Relaxed crystal structures

Li2CaSiO4 (I-42m), relaxed in r2SCAN+U:
{"group": "I-42m", "cell": {"a": 5.028, "c": 6.463}, "sites": [["Li", "4d", 0, 0.5, 0.25], ["Si", "2a", 0, 0, 0], ["Ca", "2b", 0, 0, 0.5], ["O", "8i", 0.1906, 0.1906, 0.1427]]}

Li2ZnSiO4 (I-4), relaxed in r2SCAN+U:
{"group": "I-4", "cell": {"a": 4.397, "c": 8.407}, "sites": [["Si", "2a", 0, 0, 0], ["Li", "2b", 0, 0, 0.5], ["Zn", "2c", 0, 0.5, 0.25], ["Li", "2d", 0, 0.5, 0.75], ["O", "8g", 0.2167, 0.2152, 0.1119]]}

Li2AlBO4 (I-4), relaxed in r2SCAN+U:
{"group": "I-4", "cell": {"a": 4.32, "c": 7.381}, "sites": [["B", "2a", 0, 0, 0], ["Li", "2b", 0, 0, 0.5], ["Al", "2c", 0, 0.5, 0.25], ["Li", "2d", 0, 0.5, 0.75], ["O", "8g", 0.1818, 0.2181, 0.1149]]}

Li2ZnSiO4 (I-42m), no spin, relaxed in r2SCAN+U:
{"group": "I-42m", "cell": {"a": 4.308, "c": 8.616}, "sites": [["Li", "4d", 0, 0.5, 0.25], ["Si", "2a", 0, 0, 0], ["Zn", "2b", 0, 0, 0.5], ["O", "8i", 0.2174, 0.2174, 0.1124]]}

Li2MgSiO4 (I-42m), relaxed in r2SCAN+U:
{"group": "I-42m", "cell": {"a": 4.36, "c": 8.454}, "sites": [["Li", "4d", 0, 0.5, 0.25], ["Si", "2a", 0, 0, 0], ["Mg", "2b", 0, 0, 0.5], ["O", "8i", 0.2178, 0.2178, 0.1116]]}

Li2ZnGeO4 (I-42m), no spin, relaxed in r2SCAN+U:
{"group": "I-42m", "cell": {"a": 4.398, "c": 8.8}, "sites": [["Li", "4d", 0, 0.5, 0.25], ["Ge", "2a", 0, 0, 0], ["Zn", "2b", 0, 0, 0.5], ["O", "8i", 0.2297, 0.2297, 0.1178]]}

Li2ZnSiO4 (I-42m), relaxed in r2SCAN+U:
{"group": "I-42m", "cell": {"a": 4.308, "c": 8.619}, "sites": [["Li", "4d", 0, 0.5, 0.25], ["Si", "2a", 0, 0, 0], ["Zn", "2b", 0, 0, 0.5], ["O", "8i", 0.2175, 0.2175, 0.1123]]}

Li2NiSiO4 (Fmm2), relaxed in r2SCAN+U:
{"group": "Fmm2", "cell": {"a": 6.028, "b": 6.255, "c": 8.48}, "sites": [["Li", "8b", 0.25, 0.25, 0], ["Ni", "4a", 0, 0, 0.2397], ["Si", "4a", 0, 0, 0.7557], ["O", "8c", 0, 0.2131, 0.6437], ["O", "8d", 0.2218, 0, 0.8677]]}
